Relaxed structures from a DFT study of interstitial H in amorphous Ga-Zn oxide (Ga:Zn = 2:1)

They can include metastable forms and reference structures, such as a clean host or a free molecule. Learned potentials proposed many of the starting structures, and made any amorphous part.

A periodic cell (Ga48HO96Zn24, charge -1), relaxed in HSE06:
169
Lattice="12.6909 0 0 0 12.6909 0 0 0 12.6909" pbc="T T T"
Ga 10.645 5.633 0.006
Ga 10.339 11.159 0.03
Ga 10.521 2.176 0.126
H 11.795 11.73 0.091
O 4.015 2.247 0.325
O 3.235 6.141 0.265
O 5.393 9.253 0.333
Ga 7.773 0.555 0.43
O 12.091 1.213 0.446
O 8.206 9.81 0.362
Ga 5.651 2.969 0.489
Zn 1.015 10.553 0.54
Ga 7.438 5.508 0.641
O 7.277 7.313 0.628
Ga 8.934 8.142 0.693
O 1.166 4.178 0.841
Ga 2.366 2.76 0.899
O 9.004 1.696 1.043
O 2.595 9.184 0.998
O 3.67 11.999 0.973
Ga 4.126 10.257 1.168
O 12.325 8.944 1.335
O 10.848 3.314 1.553
O 11.648 5.884 1.561
O 10.036 10.708 1.847
O 7.163 12.192 1.842
O 1.683 1.39 1.935
Ga 12.354 4.205 1.909
Ga 0.234 7.251 1.876
Ga 3.262 5.73 2.027
Zn 5.924 8.153 1.965
Ga 8.155 10.617 2.16
O 0.672 11.542 2.237
Ga 12.623 0.566 2.299
O 6.12 3.089 2.315
O 8.015 5.388 2.37
O 9.662 8.054 2.365
Ga 2.934 0.143 2.47
O 3.332 3.926 2.455
O 1.834 6.75 2.646
Ga 11.085 9.213 2.704
Zn 9.731 2.09 2.785
O 4.616 6.857 2.782
O 10.835 0.514 2.995
O 4.411 1.08 3.049
Zn 2.976 8.406 2.956
O 7.12 9.297 2.981
O 4.369 9.82 2.957
Zn 6.026 0.044 3.266
Ga 7.324 4.032 3.333
Ga 4.548 2.881 3.361
Zn 8.998 6.662 3.595
O 0.045 4.136 3.654
O 12.03 7.616 3.655
O 8.503 2.815 4.05
Ga 0.954 10.843 4.01
O 8.647 11.049 4.044
O 2.579 11.894 4.003
O 11.618 10.39 4.098
Ga 10.343 11.793 4.064
O 0.404 0.997 4.2
O 1.641 9.123 4.188
O 10.016 5.261 4.444
Zn 11.799 5.741 4.498
Zn 5.181 6.211 4.495
Zn 4.097 10.839 4.636
Ga 12.646 2.66 4.694
Ga 7.824 9.483 4.681
O 6.621 4.929 4.764
Ga 0.564 7.937 5.049
O 5.056 2.893 5.09
O 8.468 7.834 5.082
O 5.58 12.245 5.077
Ga 9.467 3.796 5.319
O 10.932 2.642 5.484
O 3.525 5.424 5.504
Zn 1.655 0.351 5.631
O 0.654 6.176 5.6
O 0.854 11.201 5.902
O 10.483 12.281 5.89
Zn 4.807 1.257 6.046
O 1.155 3.156 5.96
Ga 1.873 4.866 5.966
O 5.339 7.241 6.146
O 6.7 9.853 6.123
Ga 6.436 3.728 6.241
O 3.739 9.834 6.231
Zn 11.774 10.373 6.353
Ga 10.908 1.213 6.638
O 12.621 8.616 6.644
O 9.719 9.722 6.606
Ga 6.389 11.622 6.633
O 3.165 0.669 6.692
O 8.373 4.037 6.746
Ga 9.165 7.971 6.79
Ga 5.206 8.932 6.76
O 10.458 6.651 7.018
O 7.992 12.404 6.967
O 6.459 2.042 7.084
Ga 4.333 5.994 7.07
Zn 2.055 10.243 7.169
O 12.638 1.115 7.287
Ga 9.485 11.374 7.397
O 5.545 4.704 7.592
O 1.996 4.521 7.796
Ga 0.888 2.894 7.862
Zn 9.03 5.436 7.89
Ga 11.852 7.521 7.924
Ga 7.879 1.337 7.969
O 9.742 1.485 8.04
O 5.286 11.634 8.048
O 8.021 7.208 8.086
O 11.447 11.279 8.175
O 3.308 6.815 8.334
Zn 3.102 0.542 8.587
O 11.986 3.455 8.625
O 5.337 8.668 8.616
Ga 0.034 12.543 8.647
O 2.001 9.22 8.8
O 1.666 11.777 8.845
O 1.928 2.001 9.042
Ga 1.899 5.859 9.022
O 0.179 6.454 9.01
O 10.819 8.319 9.211
O 9.009 11.005 9.158
Ga 6.666 7.551 9.278
Ga 5.908 4.378 9.387
Ga 3.592 8.5 9.368
Zn 10.957 2.082 9.518
O 7.352 0.758 9.634
Zn 11.679 5.027 9.643
Zn 10.729 10.18 9.643
O 7.525 3.591 9.67
O 9.712 5.448 9.745
Ga 5.047 11.388 9.812
O 5.848 6.091 10.07
O 12.085 0.624 10.202
O 4.739 3.263 10.217
O 4.28 0.349 10.286
Zn 9.45 7.494 10.268
Ga 1.913 10.551 10.275
Zn 5.828 1.659 10.447
Zn 2.802 3.051 10.369
O 3.77 10.237 10.409
Ga 8.07 11.938 10.352
O 2.062 4.912 10.611
Ga 8.884 4.07 10.726
O 7.611 8.312 10.655
O 3.48 7.557 10.918
O 6.529 11.021 10.891
O 10.039 2.669 11.118
O 1.107 9.367 11.499
O 10.651 9.848 11.503
O 11.915 4.903 11.599
Zn 4.612 6.02 11.615
Ga 0.495 0.768 11.669
O 1.577 11.943 11.736
O 1.849 2.018 11.84
Ga 6.807 9.456 11.881
Zn 3.347 0.451 12.034
Ga 1.01 5.285 12.043
Zn 12.013 8.564 11.974
O 8.91 12.25 11.996
O 10.16 7.353 12.209
O 6.549 1.617 12.309
Ga 2.361 7.979 12.28
O 8.941 4.873 12.417
O 0.738 7.039 12.583
O 5.953 4.71 12.663

A periodic cell (Ga48HO96Zn24, charge -1), relaxed in r2SCAN:
169
Lattice="12.6909 0 0 0 12.6909 0 0 0 12.6909" pbc="T T T"
O 3.713 2.845 0.012
O 0.81 6.882 0.033
H 1.529 1.47 0.185
Ga 10.325 2.956 0.157
Ga 10.408 11.584 0.207
O 3.357 6.131 0.316
O 5.369 9.236 0.285
O 8.18 9.899 0.28
Ga 5.486 3.1 0.395
O 11.702 0.27 0.469
Ga 7.786 0.845 0.522
Ga 7.514 5.556 0.577
O 7.344 7.361 0.578
O 1.013 4.029 0.73
Ga 8.962 8.277 0.69
Zn 0.991 10.366 0.712
O 2.588 9.144 0.939
O 3.573 11.981 0.909
O 8.917 2.148 1.12
Ga 4.103 10.243 1.117
Ga 2.449 3.062 1.307
O 12.376 8.892 1.328
O 11.539 5.806 1.525
O 10.063 10.62 1.749
O 1.68 1.455 1.823
Ga 12.094 3.964 1.76
Ga 0.236 7.121 1.884
Zn 5.942 8.134 1.877
O 7.27 12.368 1.913
Ga 3.335 5.857 2.098
Ga 8.174 10.707 2.116
O 6.018 3.202 2.229
O 8.11 5.356 2.292
O 0.66 11.562 2.291
Ga 2.845 0.148 2.428
Ga 12.36 0.517 2.419
O 9.674 8.065 2.355
O 11.671 2.324 2.584
O 3.322 4.033 2.654
O 1.89 6.823 2.717
Ga 11.132 9.19 2.704
O 4.733 6.888 2.794
O 4.385 1.137 2.86
Zn 9.728 1.848 2.889
O 7.084 9.345 2.851
O 4.323 9.87 2.923
O 10.563 0.157 3.039
Zn 2.919 8.51 2.979
Ga 7.359 4.004 3.221
Zn 6 0.11 3.27
Ga 4.595 2.884 3.422
O 0.181 4.308 3.48
Zn 9.068 6.639 3.54
O 12.037 7.582 3.625
O 8.472 2.776 4.018
O 2.603 11.96 4.017
Ga 0.948 10.93 4.075
O 8.574 10.97 4.058
O 1.597 9.184 4.224
O 11.59 10.314 4.17
O 0.346 0.887 4.258
Ga 10.251 11.638 4.307
Ga 12.585 2.685 4.38
O 10.045 5.269 4.447
Zn 11.863 5.682 4.423
Zn 5.253 6.199 4.486
Ga 7.705 9.417 4.582
Zn 4.112 10.894 4.612
O 6.627 4.863 4.678
O 8.449 7.817 5.022
Ga 0.554 7.926 5.045
O 5.093 2.793 5.124
O 5.583 12.282 5.078
Ga 9.475 3.769 5.257
O 10.941 2.645 5.427
O 3.511 5.381 5.405
O 0.653 6.181 5.618
Zn 1.598 0.464 5.688
O 1.062 3.111 5.825
Ga 1.834 4.795 5.831
O 0.854 11.248 5.957
O 10.482 12.288 6.024
O 5.339 7.197 6.145
O 6.665 9.827 6.075
Zn 4.812 1.226 6.202
Ga 6.482 3.685 6.193
O 3.733 9.815 6.15
Zn 11.785 10.359 6.392
Ga 10.955 1.28 6.639
Ga 6.416 11.604 6.62
O 8.382 4.058 6.683
Ga 9.154 8.027 6.721
O 12.669 8.644 6.662
Ga 5.175 8.902 6.72
O 9.722 9.762 6.667
O 3.113 0.723 6.765
Ga 4.283 5.917 6.996
O 6.49 2.017 7.101
O 10.48 6.782 7.078
Zn 2.046 10.167 7.072
O 7.992 12.358 7.103
O 0 1.099 7.302
O 5.528 4.656 7.498
Ga 9.522 11.384 7.55
O 2.026 4.448 7.688
Ga 0.927 2.855 7.831
Zn 9.017 5.488 7.773
Ga 7.901 1.362 8.042
O 9.764 1.499 8.049
O 8.034 7.267 8.043
Ga 11.888 7.63 8
O 5.253 11.644 8.004
O 11.462 11.205 8.201
O 3.336 6.716 8.334
O 11.992 3.408 8.583
O 5.325 8.68 8.584
Ga 0.024 12.493 8.619
Zn 3.015 0.547 8.652
O 2.051 9.135 8.677
O 0.22 6.428 8.918
O 1.637 11.738 8.949
Ga 1.904 5.744 8.965
O 1.928 2.058 9.171
Ga 6.649 7.537 9.22
Ga 5.912 4.337 9.283
Ga 3.603 8.397 9.342
O 10.995 8.426 9.445
O 9.086 11.054 9.354
O 7.575 3.618 9.45
Zn 11.656 5.044 9.46
Zn 10.947 2.101 9.566
O 9.708 5.562 9.624
O 7.342 0.794 9.712
Zn 10.825 10.317 9.843
Ga 5.006 11.316 9.755
O 5.894 6.047 9.991
O 11.925 0.504 10.143
Zn 9.415 7.551 10.124
O 4.795 3.207 10.155
Ga 1.837 10.317 10.21
O 4.202 0.27 10.308
O 3.731 10.178 10.403
Zn 5.754 1.573 10.48
Ga 8.058 11.998 10.484
Zn 2.884 3.009 10.557
Ga 8.86 4.18 10.553
O 2.074 4.849 10.597
O 7.602 8.325 10.592
O 3.584 7.49 10.919
O 6.493 11.032 10.866
O 9.88 2.726 11.041
O 1.124 8.967 11.289
O 11.889 5.086 11.396
Zn 4.7 6.003 11.601
Ga 0.134 0.204 11.681
O 11.254 10.514 11.688
Zn 3.06 0 11.85
Ga 6.785 9.453 11.832
O 1.379 11.508 11.771
O 1.548 1.444 11.886
Zn 12.003 8.657 11.897
Ga 0.954 5.199 11.989
O 10.226 7.605 12.134
O 8.871 12.443 12.129
O 9.011 4.996 12.281
Ga 2.389 7.836 12.268
O 6.36 1.636 12.392
O 6.047 4.77 12.547
Ga 10.709 5.841 12.558

A periodic cell (Ga48HO96Zn24, charge -1), relaxed in HSE06:
169
Lattice="12.6909 0 0 0 12.6909 0 0 0 12.6909" pbc="T T T"
O 3.732 2.85 0.009
O 0.816 6.885 0.028
H 1.521 1.451 0.213
Ga 10.329 2.953 0.157
Ga 10.402 11.575 0.201
O 3.362 6.144 0.313
O 5.379 9.251 0.287
O 8.183 9.893 0.285
Ga 5.498 3.106 0.398
O 11.701 0.245 0.472
Ga 7.79 0.839 0.52
Ga 7.521 5.557 0.587
O 7.349 7.358 0.589
O 1.028 4.029 0.725
Ga 8.961 8.274 0.697
Zn 1.001 10.374 0.721
O 2.592 9.148 0.934
O 3.573 11.976 0.915
O 8.93 2.131 1.111
Ga 4.105 10.242 1.119
Ga 2.466 3.061 1.293
O 12.378 8.894 1.326
O 11.562 5.797 1.523
O 10.059 10.625 1.749
O 1.707 1.463 1.828
Ga 12.114 3.95 1.753
Ga 0.242 7.125 1.875
Zn 5.941 8.142 1.879
O 7.282 12.369 1.914
Ga 3.339 5.862 2.088
Ga 8.177 10.708 2.118
O 6.025 3.206 2.23
O 8.107 5.358 2.3
O 0.651 11.56 2.302
Ga 2.864 0.16 2.43
Ga 12.347 0.504 2.432
O 9.68 8.069 2.356
O 11.68 2.311 2.574
O 3.339 4.038 2.635
O 1.893 6.824 2.7
Ga 11.135 9.191 2.699
O 4.732 6.885 2.795
O 4.401 1.141 2.865
Zn 9.735 1.85 2.882
O 7.09 9.349 2.851
O 4.326 9.864 2.918
Zn 2.914 8.51 2.979
O 10.564 0.157 3.059
Ga 7.358 4.008 3.229
Zn 6.017 0.123 3.277
Ga 4.599 2.889 3.416
O 0.179 4.287 3.476
Zn 9.073 6.64 3.549
O 12.044 7.585 3.612
O 8.483 2.788 4.01
O 2.609 11.956 4.005
Ga 0.958 10.928 4.074
O 8.577 10.963 4.057
O 1.594 9.18 4.228
O 11.585 10.307 4.167
O 0.356 0.889 4.257
Ga 10.25 11.627 4.31
Ga 12.584 2.677 4.383
Zn 11.874 5.679 4.392
O 10.054 5.27 4.456
Zn 5.23 6.187 4.494
Ga 7.707 9.417 4.579
Zn 4.117 10.892 4.605
O 6.614 4.858 4.677
O 8.446 7.823 5.024
Ga 0.54 7.929 5.043
O 5.1 2.793 5.114
O 5.59 12.277 5.078
Ga 9.48 3.771 5.256
O 10.935 2.633 5.423
O 3.501 5.364 5.427
O 0.655 6.184 5.597
Zn 1.599 0.456 5.694
O 1.044 3.117 5.837
Ga 1.819 4.796 5.844
O 0.86 11.24 5.951
O 10.479 12.28 6.024
O 5.311 7.193 6.145
O 3.746 9.816 6.147
O 6.657 9.821 6.064
Zn 4.812 1.229 6.19
Ga 6.482 3.687 6.194
Zn 11.788 10.36 6.396
Ga 10.951 1.271 6.636
Ga 6.414 11.592 6.617
O 8.38 4.067 6.671
Ga 9.14 8.028 6.725
O 12.65 8.635 6.657
Ga 5.177 8.894 6.719
O 9.714 9.757 6.674
O 3.116 0.73 6.768
Ga 4.276 5.911 7.007
O 6.5 2.016 7.089
O 10.459 6.786 7.088
Zn 2.063 10.164 7.063
O 7.989 12.345 7.093
O 12.679 1.096 7.312
O 5.526 4.654 7.5
Ga 9.519 11.379 7.544
O 1.998 4.455 7.695
Ga 0.907 2.86 7.836
Zn 9 5.492 7.782
Ga 7.896 1.339 8.026
O 9.756 1.49 8.037
O 8.013 7.269 8.035
Ga 11.866 7.631 7.998
O 5.269 11.633 8.007
O 11.457 11.207 8.199
O 3.326 6.712 8.338
O 11.979 3.405 8.593
O 5.32 8.668 8.577
Ga 0.015 12.49 8.625
Zn 2.997 0.552 8.654
O 2.062 9.144 8.674
O 0.202 6.431 8.906
Ga 1.885 5.756 8.961
O 1.626 11.741 8.958
O 1.923 2.071 9.168
Ga 6.647 7.542 9.226
Ga 5.92 4.347 9.283
Ga 3.604 8.397 9.342
O 9.083 11.072 9.347
O 10.979 8.427 9.44
O 7.579 3.648 9.466
Zn 11.651 5.043 9.468
Zn 10.934 2.087 9.563
O 9.704 5.566 9.632
O 7.342 0.799 9.703
Zn 10.807 10.313 9.836
Ga 5.007 11.32 9.755
O 5.886 6.055 9.985
O 11.932 0.502 10.15
O 4.803 3.209 10.139
Zn 9.418 7.543 10.146
Ga 1.845 10.317 10.209
O 4.203 0.266 10.308
O 3.734 10.182 10.393
Zn 5.753 1.573 10.488
Zn 2.897 3.046 10.518
Ga 8.054 12.006 10.477
Ga 8.865 4.189 10.566
O 2.061 4.867 10.592
O 7.597 8.323 10.598
O 3.588 7.506 10.922
O 6.499 11.031 10.857
O 9.889 2.741 11.043
O 1.128 8.969 11.283
O 11.89 5.09 11.403
Zn 4.708 6.018 11.604
Ga 0.133 0.197 11.688
O 11.238 10.506 11.681
Ga 6.792 9.463 11.834
O 1.375 11.503 11.769
Zn 3.056 0.002 11.854
O 1.542 1.425 11.917
Zn 12.007 8.668 11.905
Ga 0.95 5.201 11.992
O 10.226 7.596 12.149
O 8.863 12.433 12.124
O 9.017 5.001 12.292
Ga 2.389 7.842 12.263
O 6.372 1.644 12.396
O 6.059 4.774 12.556
Ga 10.715 5.837 12.57
